Relaxed structures from a DFT study of these cases:
- interstitial F in TiSi2 (Cmcm)
- F on Ti's site in TiSi2 (Cmcm)
- off-center F on Si's site in TiSi2 (Cmcm)

They can include metastable forms and reference structures, such as a clean host or a free molecule. Learned potentials proposed many of the starting structures, and made any amorphous part.

A periodic cell (FSi143Ti72), relaxed in r2SCAN:
216
Lattice="-10.5825 0 -10.6963 10.5825 0 -10.6963 10.5825 -13.5139 0" pbc="T T T"
F 1.764 -0.886 -19.468
Ti 7.063 -12.119 -18.717
Ti 10.554 -12.048 -18.71
Si 5.293 -10.132 -18.717
Si 8.817 -10.117 -18.713
Si 3.529 -7.547 -18.718
Si 7.054 -7.544 -18.718
Ti 1.764 -5.402 -18.709
Ti 5.285 -5.367 -18.719
Si 0.023 -3.37 -18.715
Si 3.504 -3.37 -18.715
Si -1.695 -0.778 -18.712
Si 12.346 -12.9 -17.041
Si 1.764 -3.349 -16.958
Si 8.817 -12.727 -16.924
Si 7.055 -10.138 -16.934
Si 10.585 -10.132 -16.933
Ti 5.291 -8.152 -16.935
Ti 8.815 -8.141 -16.931
Si 3.527 -5.967 -16.932
Si 7.05 -5.967 -16.936
Si -1.757 -3.382 -16.933
Si 5.285 -3.382 -16.933
Ti -0.025 -1.4 -16.878
Ti 3.553 -1.4 -16.878
Ti 3.528 -12.121 -15.154
Ti 10.596 -12.119 -15.161
Ti 14.097 -12.119 -15.161
Si 1.764 -10.13 -15.153
Si 5.289 -10.13 -15.152
Si 8.82 -10.133 -15.153
Si 12.346 -10.133 -15.162
Si 10.581 -7.551 -15.154
Si 0.001 -7.543 -15.151
Si 3.526 -7.543 -15.151
Si 7.052 -7.545 -15.152
Ti 1.764 -5.367 -15.151
Ti 8.814 -5.364 -15.157
Si -3.524 -3.374 -15.156
Si 0.001 -3.373 -15.153
Si 3.526 -3.373 -15.153
Si 7.051 -3.374 -15.156
Si -5.288 -0.788 -15.157
Si 1.764 -0.765 -15.157
Ti 7.05 -12.119 -15.149
Ti -1.763 -5.368 -15.149
Ti 5.291 -5.368 -15.149
Si -1.77 -0.799 -15.144
Si 5.297 -0.799 -15.144
Si 5.285 -12.725 -13.371
Si 8.821 -12.726 -13.373
Si 12.346 -12.721 -13.362
Si 15.872 -12.726 -13.373
Si 0.003 -10.14 -13.365
Si 3.524 -10.14 -13.365
Si 7.054 -10.141 -13.369
Si 10.584 -10.145 -13.376
Si 14.109 -10.145 -13.376
Ti 1.764 -8.15 -13.371
Ti 5.289 -8.152 -13.369
Ti 8.816 -8.153 -13.37
Ti 12.346 -8.154 -13.37
Si 0.002 -5.965 -13.369
Si 3.526 -5.965 -13.369
Si 7.053 -5.97 -13.371
Si 10.578 -5.976 -13.376
Si -1.763 -3.385 -13.368
Si 1.764 -3.381 -13.37
Si 5.29 -3.385 -13.368
Si 8.815 -3.39 -13.376
Ti -3.53 -1.396 -13.368
Ti 0.002 -1.394 -13.367
Ti 3.526 -1.394 -13.367
Ti 7.058 -1.396 -13.368
Ti 0.009 -12.118 -11.571
Ti 3.519 -12.118 -11.571
Ti 7.052 -12.121 -11.587
Ti 10.58 -12.122 -11.586
Ti 14.112 -12.122 -11.586
Ti 17.641 -12.121 -11.587
Si -1.761 -10.13 -11.585
Si 1.764 -10.124 -11.574
Si 5.288 -10.13 -11.585
Si 8.818 -10.132 -11.588
Si 12.346 -10.133 -11.589
Si 15.874 -10.132 -11.588
Si 10.58 -7.553 -11.59
Si 14.113 -7.553 -11.59
Si -3.527 -7.546 -11.589
Si 0.001 -7.538 -11.588
Si 3.527 -7.538 -11.588
Si 7.055 -7.546 -11.589
Ti -5.288 -5.378 -11.594
Ti -1.765 -5.362 -11.586
Ti 1.764 -5.359 -11.585
Ti 5.292 -5.362 -11.586
Ti 8.815 -5.378 -11.594
Ti 12.346 -5.392 -11.604
Si -3.529 -3.377 -11.588
Si 0 -3.372 -11.587
Si 3.528 -3.372 -11.587
Si 7.057 -3.377 -11.588
Si 10.577 -3.392 -11.597
Si -5.294 -0.779 -11.59
Si -1.772 -0.786 -11.584
Si 1.764 -0.785 -11.582
Si 5.299 -0.786 -11.584
Si 8.821 -0.779 -11.59
Si -8.819 -0.743 -11.617
Si 5.285 -12.72 -9.804
Si 8.812 -12.727 -9.803
Si 12.346 -12.725 -9.801
Si 15.881 -12.727 -9.803
Si 19.407 -12.72 -9.804
Si 1.764 -12.623 -9.76
Si 0.002 -10.118 -9.796
Si 3.525 -10.118 -9.796
Si 7.052 -10.139 -9.803
Si 10.582 -10.142 -9.804
Si 14.111 -10.142 -9.804
Si 17.64 -10.139 -9.803
Ti 8.818 -8.154 -9.804
Ti 12.346 -8.156 -9.805
Ti 15.875 -8.154 -9.804
Ti -1.767 -8.139 -9.808
Ti 1.764 -8.127 -9.81
Ti 5.295 -8.139 -9.808
Si -3.531 -5.969 -9.805
Si -0.002 -5.964 -9.804
Si 3.53 -5.964 -9.804
Si 7.058 -5.969 -9.805
Si 10.584 -5.972 -9.809
Si 14.109 -5.972 -9.809
Si 12.346 -3.474 -9.829
Si -5.301 -3.392 -9.808
Si -1.771 -3.381 -9.804
Si 1.764 -3.379 -9.804
Si 5.298 -3.381 -9.804
Si 8.828 -3.392 -9.808
Ti -7.065 -1.451 -9.847
Ti 10.593 -1.451 -9.847
Ti -3.555 -1.397 -9.798
Ti -0.006 -1.393 -9.805
Ti 3.533 -1.393 -9.805
Ti 7.082 -1.397 -9.798
Ti 7.047 -12.119 -8.021
Ti 10.579 -12.122 -8.023
Ti 14.114 -12.122 -8.023
Ti 3.556 -12.048 -8.013
Si 1.764 -10.11 -8.015
Si 5.293 -10.117 -8.017
Si 8.817 -10.132 -8.02
Si 12.346 -10.133 -8.021
Si -0.002 -7.545 -8.022
Si 3.529 -7.545 -8.022
Si 7.056 -7.544 -8.021
Si 10.581 -7.547 -8.022
Ti -1.767 -5.363 -8.023
Ti 1.764 -5.36 -8.022
Ti 5.295 -5.363 -8.023
Ti 8.825 -5.367 -8.023
Si -3.537 -3.377 -8.023
Si -0.003 -3.373 -8.023
Si 3.531 -3.373 -8.023
Si 7.064 -3.377 -8.023
Si -5.36 -0.778 -8.016
Si -1.776 -0.788 -8.022
Si 1.764 -0.789 -8.022
Si 5.303 -0.788 -8.022
Si 5.293 -12.727 -6.228
Si 8.815 -12.727 -6.241
Si 12.346 -12.726 -6.242
Si 15.877 -12.727 -6.241
Si 3.525 -10.132 -6.236
Si 7.055 -10.138 -6.238
Si 10.582 -10.141 -6.24
Si 14.11 -10.141 -6.24
Ti 8.819 -8.152 -6.239
Ti 12.346 -8.157 -6.239
Ti 1.764 -8.127 -6.235
Ti 5.296 -8.141 -6.234
Si -0.003 -5.969 -6.239
Si 3.53 -5.969 -6.239
Si 7.06 -5.967 -6.239
Si 10.583 -5.967 -6.236
Si -1.769 -3.382 -6.242
Si 1.764 -3.382 -6.241
Si 5.296 -3.382 -6.242
Ti -3.54 -1.396 -6.248
Ti -0.005 -1.394 -6.243
Ti 3.532 -1.394 -6.243
Ti 7.067 -1.396 -6.248
Ti 7.06 -12.119 -4.452
Ti 10.582 -12.121 -4.458
Si 5.29 -10.133 -4.457
Si 8.821 -10.13 -4.455
Si 3.529 -7.551 -4.457
Si 7.058 -7.545 -4.456
Ti 1.764 -5.363 -4.46
Ti 5.296 -5.364 -4.46
Si -0.001 -3.377 -4.46
Si 3.529 -3.377 -4.46
Si -1.767 -0.788 -4.46
Si 1.764 -0.789 -4.462
Si 8.825 -12.725 -2.675
Si 12.346 -12.71 -2.691
Si 7.056 -10.141 -2.673
Ti 5.294 -8.153 -2.674
Ti 8.821 -8.152 -2.673
Si 3.532 -5.976 -2.68
Si 7.057 -5.97 -2.674
Si 1.764 -3.387 -2.679
Si 5.295 -3.39 -2.679
Ti -0.005 -1.399 -2.676
Ti 3.533 -1.399 -2.676
Si 3.533 -3.392 -0.901

A periodic cell (FSi143Ti72), relaxed in r2SCAN:
216
Lattice="-10.5825 0 -10.6963 10.5825 0 -10.6963 10.5825 -13.5139 0" pbc="T T T"
Ti 7.048 -12.12 -18.719
Ti 10.577 -12.116 -18.719
Si 8.816 -10.135 -18.719
Si 7.062 -7.554 -18.719
Si 3.528 -7.53 -18.719
Ti 1.764 -5.354 -18.719
Ti 5.291 -5.354 -18.719
F 3.528 -4.13 -18.719
Si 0.048 -3.355 -18.719
Si 1.81 -0.916 -18.719
Si -1.776 -0.778 -18.719
Si 12.349 -12.771 -16.961
Si 8.814 -12.72 -16.933
Si 7.055 -10.143 -16.935
Si 10.582 -10.143 -16.94
Ti 5.295 -8.161 -16.933
Ti 8.814 -8.152 -16.937
Si 3.528 -6.04 -16.894
Si 7.042 -5.963 -16.942
Si 1.741 -3.337 -16.902
Si 5.314 -3.337 -16.902
Ti -0.024 -1.374 -16.933
Ti 3.528 -1.364 -16.875
Ti 3.528 -12.118 -15.151
Ti 7.053 -12.118 -15.151
Ti 10.584 -12.117 -15.157
Ti 14.11 -12.119 -15.154
Si 1.762 -10.133 -15.15
Si 5.293 -10.133 -15.15
Si 8.818 -10.13 -15.152
Si 12.346 -10.134 -15.16
Si 0.001 -7.539 -15.153
Si 7.054 -7.539 -15.153
Si 10.579 -7.543 -15.156
Ti -1.762 -5.361 -15.154
Ti 8.817 -5.361 -15.154
Si -3.526 -3.373 -15.154
Si 0.008 -3.36 -15.165
Si 3.528 -3.378 -15.183
Si 7.047 -3.36 -15.165
Si -1.768 -0.782 -15.152
Si 3.528 -7.583 -15.13
Ti 1.769 -5.363 -15.146
Ti 5.286 -5.363 -15.146
Si -5.294 -0.786 -15.149
Si 1.753 -0.785 -15.143
Si 5.302 -0.785 -15.143
Si 5.292 -12.717 -13.369
Si 8.819 -12.719 -13.37
Si 12.346 -12.717 -13.372
Si 15.874 -12.717 -13.372
Si 3.528 -10.145 -13.361
Si 7.056 -10.14 -13.366
Si 10.582 -10.14 -13.374
Si 14.11 -10.145 -13.38
Ti 1.758 -8.152 -13.364
Ti 5.297 -8.152 -13.364
Ti 12.341 -8.152 -13.377
Ti 8.819 -8.147 -13.37
Si 0 -5.964 -13.369
Si 3.528 -5.975 -13.367
Si 7.055 -5.964 -13.369
Si 10.582 -5.964 -13.372
Si -1.764 -3.38 -13.37
Si 1.766 -3.381 -13.366
Si 5.289 -3.381 -13.366
Si 8.819 -3.38 -13.37
Ti -3.524 -1.391 -13.377
Ti -0.004 -1.391 -13.364
Ti 3.528 -1.396 -13.372
Ti 7.059 -1.391 -13.364
Ti 0.001 -12.117 -11.584
Ti 3.528 -12.119 -11.586
Ti 7.054 -12.117 -11.584
Ti 10.585 -12.118 -11.59
Ti 14.11 -12.118 -11.59
Ti 17.635 -12.118 -11.59
Si -1.765 -10.13 -11.588
Si 1.763 -10.134 -11.581
Si 5.292 -10.134 -11.581
Si 8.82 -10.13 -11.588
Si 12.344 -10.133 -11.59
Si 15.876 -10.133 -11.59
Si 14.11 -7.583 -11.61
Si -3.528 -7.539 -11.588
Si -0.003 -7.543 -11.585
Si 3.528 -7.549 -11.583
Si 7.058 -7.543 -11.585
Si 10.583 -7.539 -11.588
Ti -5.297 -5.363 -11.595
Ti -1.766 -5.361 -11.587
Ti 1.762 -5.365 -11.581
Ti 5.293 -5.365 -11.581
Ti 8.821 -5.361 -11.587
Ti 12.352 -5.363 -11.595
Si -7.055 -3.378 -11.557
Si -3.536 -3.36 -11.576
Si -0.002 -3.373 -11.587
Si 3.528 -3.376 -11.586
Si 7.057 -3.373 -11.587
Si 10.591 -3.36 -11.576
Si -8.83 -0.785 -11.597
Si -5.28 -0.785 -11.597
Si -1.76 -0.782 -11.589
Si 1.766 -0.786 -11.591
Si 5.289 -0.786 -11.591
Si 8.815 -0.782 -11.589
Ti -7.055 -1.364 -9.866
Si 1.767 -12.771 -9.78
Si 5.288 -12.771 -9.78
Si 8.823 -12.72 -9.808
Si 12.348 -12.727 -9.806
Si 15.872 -12.727 -9.806
Si 19.397 -12.72 -9.808
Si 0 -10.143 -9.801
Si 3.528 -10.146 -9.801
Si 7.055 -10.143 -9.801
Si 10.583 -10.143 -9.806
Si 14.11 -10.145 -9.806
Si 17.637 -10.143 -9.806
Ti -1.769 -8.152 -9.804
Ti 8.824 -8.152 -9.804
Ti 12.343 -8.161 -9.808
Ti 15.877 -8.161 -9.808
Ti 1.762 -8.149 -9.803
Ti 5.293 -8.149 -9.803
Si -3.541 -5.963 -9.799
Si -0.007 -5.967 -9.801
Si 3.528 -5.972 -9.802
Si 7.062 -5.967 -9.801
Si 10.596 -5.963 -9.799
Si 14.11 -6.04 -9.847
Si -1.766 -3.375 -9.802
Si 1.764 -3.383 -9.804
Si 5.291 -3.383 -9.804
Si 8.821 -3.375 -9.802
Si -5.268 -3.337 -9.838
Si 12.323 -3.337 -9.838
Ti -3.504 -1.374 -9.808
Ti 0.006 -1.39 -9.808
Ti 3.528 -1.394 -9.807
Ti 7.049 -1.39 -9.808
Ti 10.559 -1.374 -9.808
Ti 3.528 -12.121 -8.022
Ti 7.061 -12.116 -8.022
Ti 10.589 -12.12 -8.022
Ti 14.11 -12.124 -8.022
Si 1.762 -10.138 -8.022
Si 5.293 -10.138 -8.022
Si 8.821 -10.135 -8.022
Si 12.348 -10.134 -8.022
Si 15.872 -10.134 -8.022
Si 3.528 -7.552 -8.022
Si 10.576 -7.554 -8.022
Si -0.003 -7.547 -8.022
Si 7.058 -7.547 -8.022
Ti -1.783 -5.356 -8.022
Ti 1.759 -5.363 -8.022
Ti 5.296 -5.363 -8.022
Ti 8.838 -5.356 -8.022
Si -3.575 -3.355 -8.022
Si -0.005 -3.371 -8.022
Si 3.528 -3.375 -8.022
Si 7.06 -3.371 -8.022
Si -5.338 -0.916 -8.022
Si -1.752 -0.778 -8.022
Si 1.766 -0.789 -8.022
Si 5.289 -0.789 -8.022
Si 5.288 -12.771 -6.265
Si 8.823 -12.72 -6.237
Si 12.348 -12.727 -6.238
Si 15.872 -12.727 -6.238
Si 3.528 -10.146 -6.243
Si 7.055 -10.143 -6.244
Si 10.583 -10.143 -6.238
Si 14.11 -10.145 -6.238
Ti 8.824 -8.152 -6.24
Ti 12.343 -8.161 -6.237
Ti 1.762 -8.149 -6.241
Ti 5.293 -8.149 -6.241
Si -0.007 -5.967 -6.243
Si 3.528 -5.972 -6.243
Si 7.062 -5.967 -6.243
Si 10.596 -5.963 -6.246
Si -1.766 -3.375 -6.242
Si 1.764 -3.383 -6.241
Si 5.291 -3.383 -6.241
Si 8.821 -3.375 -6.242
Ti -3.504 -1.374 -6.237
Ti 0.006 -1.39 -6.236
Ti 3.528 -1.394 -6.238
Ti 7.049 -1.39 -6.236
Ti 7.054 -12.117 -4.461
Ti 10.585 -12.118 -4.454
Si 5.292 -10.134 -4.464
Si 8.82 -10.13 -4.456
Si 3.528 -7.549 -4.461
Si 7.058 -7.543 -4.459
Ti 1.762 -5.365 -4.463
Ti 5.293 -5.365 -4.463
Si -0.002 -3.373 -4.457
Si 3.528 -3.376 -4.458
Si -1.76 -0.782 -4.455
Si 1.766 -0.786 -4.453
Si 8.819 -12.719 -2.674
Si 12.346 -12.717 -2.672
Si 7.056 -10.14 -2.678
Si 10.582 -10.14 -2.67
Ti 5.297 -8.152 -2.68
Ti 8.819 -8.147 -2.674
Si 3.528 -5.975 -2.678
Si 7.055 -5.964 -2.676
Si 1.766 -3.381 -2.678
Si 5.289 -3.381 -2.678
Ti -0.004 -1.391 -2.681
Ti 3.528 -1.396 -2.673

A periodic cell (FSi143Ti72), relaxed in r2SCAN:
216
Lattice="-10.5825 0 -10.6963 10.5825 0 -10.6963 10.5825 -13.5139 0" pbc="T T T"
Ti 7.053 -12.119 -18.719
Ti 10.574 -12.108 -18.719
Si 5.289 -10.119 -18.719
Si 8.815 -10.127 -18.719
Si 3.528 -7.47 -18.719
Si 7.058 -7.532 -18.719
Ti 1.698 -5.399 -18.719
Ti 5.357 -5.399 -18.719
Si 0.039 -3.377 -18.719
F 3.528 -2.529 -18.719
Si -1.767 -0.788 -18.719
Si 1.711 -0.683 -18.719
Si 3.528 -5.844 -16.952
Si 8.817 -12.73 -16.933
Si 12.342 -12.694 -16.914
Si 3.528 -10.127 -16.938
Si 7.054 -10.137 -16.936
Si 10.581 -10.137 -16.933
Ti 8.821 -8.153 -16.937
Ti 5.29 -8.142 -16.936
Si 7.067 -5.97 -16.925
Si 1.745 -3.437 -16.921
Si 5.31 -3.437 -16.921
Ti -0.001 -1.398 -16.941
Ti 3.528 -1.392 -16.918
Ti 7.054 -12.119 -15.152
Si 1.765 -10.124 -15.157
Si 5.29 -10.124 -15.157
Si 8.818 -10.131 -15.152
Si -0.005 -7.553 -15.152
Si 7.06 -7.553 -15.152
Si 3.528 -7.506 -15.176
Si 10.584 -7.549 -15.154
Si -3.527 -3.377 -15.152
Si 0.014 -3.386 -15.165
Si 3.528 -3.393 -15.197
Si 7.041 -3.386 -15.165
Si -5.293 -0.79 -15.151
Si -1.762 -0.795 -15.154
Si 1.769 -0.795 -15.16
Si 5.286 -0.795 -15.16
Ti 3.528 -12.119 -15.15
Ti 10.581 -12.113 -15.147
Ti 14.11 -12.104 -15.145
Si 12.345 -10.125 -15.148
Ti -1.77 -5.368 -15.15
Ti 1.753 -5.387 -15.126
Ti 5.302 -5.387 -15.126
Ti 8.825 -5.368 -15.15
Si 5.291 -12.731 -13.369
Si 8.819 -12.734 -13.37
Si 12.346 -12.731 -13.372
Si 15.874 -12.731 -13.372
Si 3.528 -10.136 -13.372
Si 7.054 -10.139 -13.372
Si 10.584 -10.139 -13.368
Si 14.11 -10.136 -13.368
Ti 8.819 -8.153 -13.37
Ti 1.765 -8.146 -13.375
Ti 5.29 -8.146 -13.375
Ti 12.348 -8.146 -13.366
Si -0.006 -5.975 -13.367
Si 3.528 -5.972 -13.36
Si 7.061 -5.975 -13.367
Si 10.577 -5.975 -13.374
Si -1.764 -3.386 -13.37
Si 1.766 -3.392 -13.371
Si 5.289 -3.392 -13.371
Si 8.819 -3.386 -13.37
Ti -3.528 -1.399 -13.372
Ti 0.001 -1.399 -13.369
Ti 3.528 -1.406 -13.381
Ti 7.054 -1.399 -13.369
Ti -0.002 -12.113 -11.594
Ti 3.528 -12.104 -11.596
Ti 7.057 -12.113 -11.594
Ti 10.584 -12.119 -11.589
Ti 14.11 -12.119 -11.591
Ti 17.636 -12.119 -11.589
Si 1.763 -10.125 -11.593
Si 5.292 -10.125 -11.593
Si 8.819 -10.131 -11.589
Si 12.348 -10.124 -11.584
Si 15.872 -10.124 -11.584
Si -3.523 -7.553 -11.588
Si 3.528 -7.553 -11.587
Si 10.578 -7.553 -11.588
Si 0.001 -7.549 -11.587
Si 7.054 -7.549 -11.587
Si 14.11 -7.506 -11.565
Ti -5.281 -5.387 -11.615
Ti -1.758 -5.368 -11.591
Ti 1.762 -5.368 -11.584
Ti 5.293 -5.368 -11.584
Ti 8.813 -5.368 -11.591
Ti 12.336 -5.387 -11.615
Si -3.542 -3.386 -11.575
Si -0.001 -3.377 -11.589
Si 3.528 -3.38 -11.589
Si 7.056 -3.377 -11.589
Si 10.597 -3.386 -11.575
Si -8.814 -0.795 -11.581
Si -5.296 -0.795 -11.581
Si -1.766 -0.795 -11.587
Si 1.766 -0.79 -11.589
Si 5.289 -0.79 -11.589
Si 8.821 -0.795 -11.587
Si -7.055 -3.393 -11.544
Si 1.76 -12.694 -9.827
Si 5.295 -12.694 -9.827
Si 8.82 -12.73 -9.808
Si 12.348 -12.725 -9.806
Si 15.872 -12.725 -9.806
Si 19.4 -12.73 -9.808
Si -0.002 -10.137 -9.807
Si 3.528 -10.139 -9.806
Si 7.057 -10.137 -9.807
Si 10.584 -10.137 -9.805
Si 14.11 -10.127 -9.803
Si 17.636 -10.137 -9.805
Ti -1.762 -8.153 -9.804
Ti 1.764 -8.152 -9.804
Ti 5.291 -8.152 -9.804
Ti 8.817 -8.153 -9.804
Ti 12.348 -8.142 -9.805
Ti 15.872 -8.142 -9.805
Si -3.516 -5.97 -9.816
Si 0 -5.97 -9.804
Si 3.528 -5.971 -9.805
Si 7.055 -5.97 -9.804
Si 10.571 -5.97 -9.816
Si 14.11 -5.844 -9.789
Si -5.272 -3.437 -9.819
Si -1.763 -3.387 -9.801
Si 1.765 -3.385 -9.805
Si 5.29 -3.385 -9.805
Si 8.818 -3.387 -9.801
Si 12.327 -3.437 -9.819
Ti -7.055 -1.392 -9.823
Ti -3.526 -1.398 -9.8
Ti 0.002 -1.395 -9.805
Ti 3.528 -1.396 -9.807
Ti 7.053 -1.395 -9.805
Ti 10.581 -1.398 -9.8
Ti 3.528 -12.119 -8.022
Ti 7.063 -12.108 -8.022
Ti 10.584 -12.119 -8.022
Ti 14.11 -12.117 -8.022
Si 1.762 -10.126 -8.022
Si 5.293 -10.126 -8.022
Si 8.822 -10.127 -8.022
Si 12.348 -10.119 -8.022
Si 0.001 -7.543 -8.022
Si 3.528 -7.544 -8.022
Si 7.054 -7.543 -8.022
Si 10.579 -7.532 -8.022
Ti -1.762 -5.363 -8.022
Ti 1.764 -5.365 -8.022
Ti 5.291 -5.365 -8.022
Ti 8.817 -5.363 -8.022
Si -3.566 -3.377 -8.022
Si 0.002 -3.375 -8.022
Si 3.528 -3.376 -8.022
Si 7.053 -3.375 -8.022
Si -1.76 -0.788 -8.022
Si 1.765 -0.786 -8.022
Si 5.29 -0.786 -8.022
Si -5.238 -0.683 -8.022
Si 5.295 -12.694 -6.217
Si 8.82 -12.73 -6.236
Si 12.348 -12.725 -6.239
Si 15.872 -12.725 -6.239
Si 3.528 -10.139 -6.239
Si 7.057 -10.137 -6.237
Si 10.584 -10.137 -6.239
Ti 1.764 -8.152 -6.24
Ti 5.291 -8.152 -6.24
Ti 8.817 -8.153 -6.241
Ti 12.348 -8.142 -6.239
Si 0 -5.97 -6.241
Si 3.528 -5.971 -6.239
Si 7.055 -5.97 -6.241
Si 10.571 -5.97 -6.228
Si -1.763 -3.387 -6.244
Si 1.765 -3.385 -6.24
Si 5.29 -3.385 -6.24
Si 8.818 -3.387 -6.244
Ti -3.526 -1.398 -6.244
Ti 0.002 -1.395 -6.239
Ti 3.528 -1.396 -6.238
Ti 7.053 -1.395 -6.239
Ti 7.057 -12.113 -4.451
Ti 10.584 -12.119 -4.456
Si 5.292 -10.125 -4.452
Si 8.819 -10.131 -4.456
Si 3.528 -7.553 -4.458
Si 7.054 -7.549 -4.458
Ti 1.762 -5.368 -4.461
Ti 5.293 -5.368 -4.461
Si -0.001 -3.377 -4.455
Si 3.528 -3.38 -4.455
Si -1.766 -0.795 -4.458
Si 1.766 -0.79 -4.455
Si 8.819 -12.734 -2.674
Si 12.346 -12.731 -2.673
Si 7.054 -10.139 -2.672
Si 10.584 -10.139 -2.676
Ti 8.819 -8.153 -2.674
Ti 5.29 -8.146 -2.669
Si 3.528 -5.972 -2.684
Si 7.061 -5.975 -2.677
Si 1.766 -3.392 -2.674
Si 5.289 -3.392 -2.674
Ti 0.001 -1.399 -2.675
Ti 3.528 -1.406 -2.664
Si 8.818 -10.131 -0.892
